Relaxed structures: R-3m GaGeTe(0001) on P-1 Bi4O7(010)

4 cells of GaGeTe(0001) on 1 of Bi4O7(010), with [10-10] along [100]; the film is strained by −3.1% and −5.0% in the plane and +2.4% along its normal. The learned potential PET-MAD placed the film on the substrate, for up to three pairs of terminations. DFT then relaxed up to 6 Å on each side of the interface, with the rest of the substrate held and the rest of the film rigid, and the same atoms of each slab alone.

The interface (32 Bi, 16 Ga, 16 Ge, 56 O and 16 Te atoms), relaxed in r2SCAN+rVV10:
136
Lattice="6.7242 0 0 -0.1477 7.7999 0 0 0 64" pbc="T T F"
Bi 3.318 3.517 7.533
Bi 0.043 1.35 7.915
O 1.371 3.044 8.179
O 1.212 7.69 8.385
O 4.365 2.098 8.61
O 3.961 5.085 8.667
O 6.417 1.307 10.059
O 3.711 7.494 10.275
O 6.413 5.804 10.396
Bi 1.255 7.458 10.537
Bi 0.862 3.662 10.613
Bi 4.397 1.654 10.708
Bi 4.394 5.551 10.67
O 2.353 5.226 11.042
O 2.402 1.987 11.068
O 5.035 3.587 11.246
O 4.736 1.331 12.746
O 4.569 5.9 12.746
O 0.738 3.416 12.813
O 0.77 0 13.068
Bi 5.538 3.609 13.803
Bi 1.917 5.627 13.766
Bi 1.896 1.75 13.957
Bi 5.37 7.532 13.994
O -0.06 5.359 14.692
O 6.675 1.955 14.908
O 2.714 4.071 15.046
O 2.714 7.226 15.033
O 2.367 1.754 16.524
O 4.976 3.381 16.636
O 5.026 0.18 16.815
Bi 2.944 3.704 17.107
Bi 6.131 5.583 17.06
Bi 2.87 7.604 17.107
Bi 6.482 1.825 17.154
O 0.863 7.227 17.399
O 0.912 4.027 17.578
O 3.521 5.653 17.69
O 3.175 0.181 19.181
O 3.174 3.337 19.168
O 5.938 5.452 19.306
O 5.948 2.048 19.522
Bi 0.371 7.675 20.22
Bi 3.992 5.657 20.257
Bi 3.972 1.78 20.448
Bi 0.35 3.798 20.411
O 5.119 7.407 21.146
O 5.129 4.003 21.362
O 1.316 1.474 21.487
O 1.168 6.119 21.5
O 0.821 3.803 22.978
O 3.43 5.429 23.09
O 3.48 2.229 23.268
Bi 4.585 7.631 23.514
Bi 1.472 1.852 23.561
Bi 4.936 3.873 23.608
Bi 1.398 5.752 23.561
O 6.189 1.475 23.853
O 6.09 6.075 24.032
O 1.975 7.701 24.144
O 1.629 2.229 25.635
O 1.628 5.385 25.622
O 4.392 7.5 25.76
O 4.402 4.096 25.976
Bi 5.697 1.924 26.674
Bi 2.446 7.705 26.711
Bi 2.426 3.828 26.902
Bi 5.529 5.846 26.865
O 3.712 1.651 27.587
O 3.604 6.041 27.846
O 6.473 0.337 27.924
O 6.51 3.542 27.917
O 6.034 5.862 29.406
O 1.931 7.453 29.602
O 1.977 4.22 29.655
Bi 0.079 0 29.951
Bi -0.071 3.894 29.99
Bi 3.463 5.79 30.032
Bi 3.066 2.004 30.139
O 4.635 3.622 30.232
O 0.616 1.954 30.391
O 4.782 0.35 30.59
O 0.316 4.381 31.986
O -0.02 7.38 32.041
O 3.135 1.775 32.291
O 2.967 6.413 32.458
Bi 4.445 0.288 32.733
Bi 1.014 5.941 33.098
Te 2.322 0.177 36.103
Te 5.65 2.131 36.066
Te 2.26 4.039 36.089
Te 5.542 6.014 36.127
Ga 0.058 0.199 37.422
Ga 3.426 2.13 37.437
Ga 0.014 4.076 37.426
Ga 3.286 6.02 37.44
Ge 0.076 0.189 39.845
Ge 0.003 4.086 39.848
Ge 3.403 2.136 39.854
Ge 3.324 6.036 39.855
Ge 4.556 0.201 40.717
Ge 1.157 2.151 40.717
Ge 4.482 4.101 40.717
Ge 1.083 6.051 40.717
Ga 4.557 0.2 43.132
Ga 1.158 2.15 43.132
Ga 4.483 4.1 43.132
Ga 1.084 6.05 43.132
Te 2.312 0.213 44.469
Te 5.637 2.163 44.469
Te 2.238 4.113 44.469
Te 5.563 6.063 44.469
Te 4.563 0.176 48.105
Te 1.163 2.126 48.105
Te 4.489 4.076 48.105
Te 1.09 6.026 48.105
Ga 2.318 0.191 49.44
Ga 5.643 2.141 49.44
Ga 2.244 4.091 49.44
Ga 5.569 6.041 49.44
Ge 2.317 0.189 51.854
Ge 5.642 2.139 51.854
Ge 2.243 4.089 51.854
Ge 5.569 6.039 51.854
Ge 0.072 0.202 52.738
Ge 3.398 2.152 52.738
Ge -0.001 4.102 52.738
Ge 3.324 6.052 52.738
Ga 0.066 0.209 55.151
Ga 3.391 2.159 55.151
Ga -0.008 4.109 55.151
Ga 3.317 6.059 55.151
Te 4.543 0.224 56.487
Te 1.144 2.174 56.487
Te 4.47 4.123 56.487
Te 1.071 6.073 56.487

The slab of P-1 Bi4O7(010) alone (32 Bi and 56 O atoms), relaxed in r2SCAN+rVV10:
88
Lattice="6.7242 0 0 -0.1477 7.7999 0 0 0 40.32" pbc="T T F"
Bi 3.318 3.517 7.358
Bi 0.043 1.35 7.74
O 1.371 3.044 8.004
O 1.212 7.69 8.21
O 4.365 2.098 8.435
O 3.961 5.085 8.492
O 6.417 1.307 9.884
O 3.711 7.494 10.1
O 6.413 5.804 10.22
Bi 0.862 3.662 10.438
Bi 1.255 7.458 10.362
Bi 4.397 1.654 10.533
Bi 4.394 5.551 10.495
O 2.402 1.987 10.892
O 2.353 5.226 10.867
O 5.035 3.587 11.071
O 4.736 1.331 12.571
O 0.738 3.416 12.638
O 4.569 5.9 12.571
O 0.77 0 12.893
Bi 5.538 3.609 13.628
Bi 1.917 5.627 13.591
Bi 1.896 1.75 13.782
Bi 5.37 7.532 13.819
O -0.06 5.359 14.517
O 6.675 1.955 14.733
O 2.714 4.071 14.871
O 2.714 7.226 14.858
O 2.367 1.754 16.349
O 4.976 3.381 16.461
O 5.026 0.18 16.64
Bi 2.944 3.704 16.932
Bi 6.131 5.583 16.885
Bi 2.87 7.604 16.932
Bi 6.482 1.825 16.979
O 0.863 7.227 17.224
O 0.912 4.027 17.403
O 3.521 5.653 17.515
O 3.175 0.181 19.006
O 3.174 3.337 18.993
O 5.938 5.452 19.131
O 5.948 2.048 19.347
Bi 0.371 7.675 20.045
Bi 3.992 5.657 20.082
Bi 0.35 3.798 20.236
Bi 3.972 1.78 20.273
O 5.119 7.407 20.971
O 5.129 4.003 21.186
O 1.316 1.474 21.312
O 1.168 6.119 21.325
O 0.821 3.803 22.803
O 3.43 5.429 22.915
O 3.48 2.229 23.093
Bi 4.585 7.631 23.339
Bi 1.472 1.852 23.386
Bi 4.936 3.873 23.433
Bi 1.398 5.752 23.386
O 6.189 1.475 23.678
O 6.09 6.075 23.857
O 1.975 7.701 23.969
O 1.628 5.385 25.447
O 1.629 2.229 25.46
O 4.392 7.5 25.585
O 4.402 4.096 25.801
Bi 5.697 1.924 26.498
Bi 2.446 7.705 26.536
Bi 2.426 3.828 26.727
Bi 5.529 5.846 26.69
O 3.711 1.654 27.402
O 3.607 6.042 27.68
O 6.463 0.341 27.764
O 6.497 3.544 27.752
O 6.035 5.865 29.241
O 1.934 7.459 29.426
O 1.982 4.22 29.464
Bi 0.082 0 29.789
Bi -0.064 3.901 29.824
Bi 3.459 5.792 29.863
Bi 3.066 2.009 29.95
O 4.646 3.628 30.092
O 0.623 1.957 30.223
O 4.784 0.35 30.431
O 0.374 4.394 31.816
O -0.023 7.364 31.878
O 3.113 1.773 32.092
O 2.935 6.437 32.304
Bi 4.425 0.307 32.56
Bi 1.003 5.946 32.964

The strained slab of R-3m GaGeTe(0001) alone (16 Ga, 16 Ge and 16 Te atoms), relaxed in r2SCAN+rVV10:
48
Lattice="6.7242 0 0 -0.1477 7.7999 0 0 0 33.6" pbc="T T F"
Te 2.312 0.162 6.61
Te 5.637 2.112 6.61
Te 2.238 4.062 6.61
Te 5.563 6.011 6.61
Ga 0.065 0.177 7.945
Ga 3.39 2.127 7.945
Ga -0.009 4.077 7.945
Ga 3.316 6.027 7.945
Ge 0.066 0.185 10.365
Ge 3.391 2.135 10.365
Ge -0.008 4.085 10.365
Ge 3.317 6.035 10.365
Ge 4.545 0.199 11.232
Ge 1.146 2.149 11.232
Ge 4.471 4.099 11.232
Ge 1.073 6.049 11.232
Ga 4.547 0.198 13.647
Ga 1.148 2.148 13.647
Ga 4.473 4.098 13.647
Ga 1.074 6.048 13.647
Te 2.302 0.211 14.984
Te 5.627 2.161 14.984
Te 2.228 4.111 14.984
Te 5.553 6.061 14.984
Te 4.552 0.175 18.62
Te 1.153 2.125 18.62
Te 4.478 4.075 18.62
Te 1.079 6.025 18.62
Ga 2.307 0.189 19.955
Ga 5.632 2.139 19.955
Ga 2.233 4.089 19.955
Ga 5.559 6.039 19.955
Ge 2.307 0.188 22.369
Ge 5.632 2.138 22.369
Ge 2.233 4.088 22.369
Ge 5.558 6.038 22.369
Ge 0.062 0.2 23.253
Ge 3.387 2.15 23.253
Ge -0.012 4.1 23.253
Ge 3.313 6.05 23.253
Ga 0.055 0.208 25.666
Ga 3.381 2.158 25.666
Ga -0.019 4.108 25.666
Ga 3.307 6.058 25.666
Te 4.533 0.222 27.002
Te 1.134 2.172 27.002
Te 4.459 4.122 27.002
Te 1.06 6.072 27.002

The interface (32 Bi, 16 Ga, 16 Ge, 56 O and 16 Te atoms), relaxed in r2SCAN+rVV10:
136
Lattice="6.7242 0 0 -0.1477 7.7999 0 0 0 64" pbc="T T F"
Bi 3.303 3.601 7.516
Bi 3.481 7.545 7.969
O 1.489 3.556 8.295
O 1.528 7.551 8.377
O 4.079 1.952 8.628
O 4.013 5.303 8.576
O 3.842 7.51 10.089
O 6.393 1.362 10.297
O 6.328 5.863 10.35
Bi 0.891 3.574 10.467
Bi 0.985 7.562 10.537
Bi 4.354 5.527 10.738
Bi 4.419 1.684 10.787
O 2.364 5.208 11.029
O 2.409 1.964 11.09
O 5.019 3.614 11.239
O 4.616 1.299 12.819
O 4.544 5.961 12.76
O 0.725 3.396 12.867
O 0.77 0 13.106
Bi 5.538 3.609 13.841
Bi 1.917 5.627 13.803
Bi 1.896 1.75 13.995
Bi 5.37 7.532 14.032
O -0.06 5.359 14.73
O 6.675 1.955 14.945
O 2.714 4.071 15.084
O 2.714 7.226 15.071
O 2.367 1.754 16.562
O 4.976 3.381 16.674
O 5.026 0.18 16.852
Bi 2.944 3.704 17.145
Bi 6.131 5.583 17.098
Bi 2.87 7.604 17.145
Bi 6.482 1.825 17.192
O 0.863 7.227 17.437
O 0.912 4.027 17.616
O 3.521 5.653 17.728
O 3.175 0.181 19.218
O 3.174 3.337 19.206
O 5.938 5.452 19.344
O 5.948 2.048 19.56
Bi 3.992 5.657 20.294
Bi 0.371 7.675 20.257
Bi 0.35 3.798 20.449
Bi 3.972 1.78 20.486
O 5.119 7.407 21.184
O 5.129 4.003 21.399
O 1.316 1.474 21.525
O 1.168 6.119 21.538
O 0.821 3.803 23.016
O 3.43 5.429 23.128
O 3.48 2.229 23.306
Bi 1.472 1.852 23.599
Bi 4.936 3.873 23.646
Bi 1.398 5.752 23.599
Bi 4.585 7.631 23.552
O 6.189 1.475 23.891
O 6.09 6.075 24.07
O 1.975 7.701 24.181
O 1.629 2.229 25.672
O 1.628 5.385 25.659
O 4.392 7.5 25.798
O 4.402 4.096 26.014
Bi 5.697 1.924 26.711
Bi 2.446 7.705 26.748
Bi 2.426 3.828 26.94
Bi 5.529 5.846 26.903
O 3.731 1.662 27.661
O 6.585 0.357 27.923
O 3.617 6.061 27.872
O 6.531 3.495 27.973
O 6.037 5.844 29.505
O 1.927 7.475 29.617
O 1.965 4.285 29.709
Bi -0.082 7.772 29.944
Bi -0.021 3.929 29.989
Bi 3.365 1.898 30.203
Bi 3.432 5.892 30.251
O 4.822 0.317 30.441
O 4.739 3.576 30.381
O 0.519 1.946 30.61
O 0.317 4.135 32.134
O 0.259 7.51 32.077
O 2.821 1.905 32.38
O 2.827 5.9 32.412
Bi 0.855 1.918 32.749
Bi 1.004 5.852 33.187
Te 5.028 1.962 36.058
Te 4.954 5.862 36.053
Te 1.718 0.041 36.161
Te 1.646 3.879 36.157
Ga 6.153 0.027 37.428
Ga 6.081 3.926 37.427
Ga 2.74 5.875 37.438
Ga 2.841 1.977 37.479
Ge 6.19 0.033 39.853
Ge 2.799 1.983 39.884
Ge 6.117 3.934 39.853
Ge 2.721 5.883 39.859
Ge 3.949 0.047 40.729
Ge 0.55 1.997 40.729
Ge 3.875 3.947 40.729
Ge 0.476 5.897 40.729
Ga 3.951 0.046 43.144
Ga 0.552 1.996 43.144
Ga 3.877 3.946 43.144
Ga 0.478 5.896 43.144
Te 1.705 0.059 44.481
Te 5.03 2.009 44.481
Te 1.631 3.959 44.481
Te 4.957 5.909 44.481
Te 3.956 0.023 48.117
Te 0.557 1.973 48.117
Te 3.882 3.923 48.117
Te 0.483 5.873 48.117
Ga 1.711 0.037 49.452
Ga 5.036 1.987 49.452
Ga 1.637 3.937 49.452
Ga 4.962 5.887 49.452
Ge 1.71 0.036 51.866
Ge 5.036 1.986 51.866
Ge 1.637 3.936 51.866
Ge 4.962 5.886 51.866
Ge 6.19 0.048 52.749
Ge 2.791 1.998 52.749
Ge 6.116 3.948 52.749
Ge 2.717 5.898 52.749
Ga 6.183 0.056 55.163
Ga 2.784 2.006 55.163
Ga 6.109 3.955 55.163
Ga 2.711 5.905 55.163
Te 3.937 0.07 56.499
Te 0.538 2.02 56.499
Te 3.863 3.97 56.499
Te 0.464 5.92 56.499
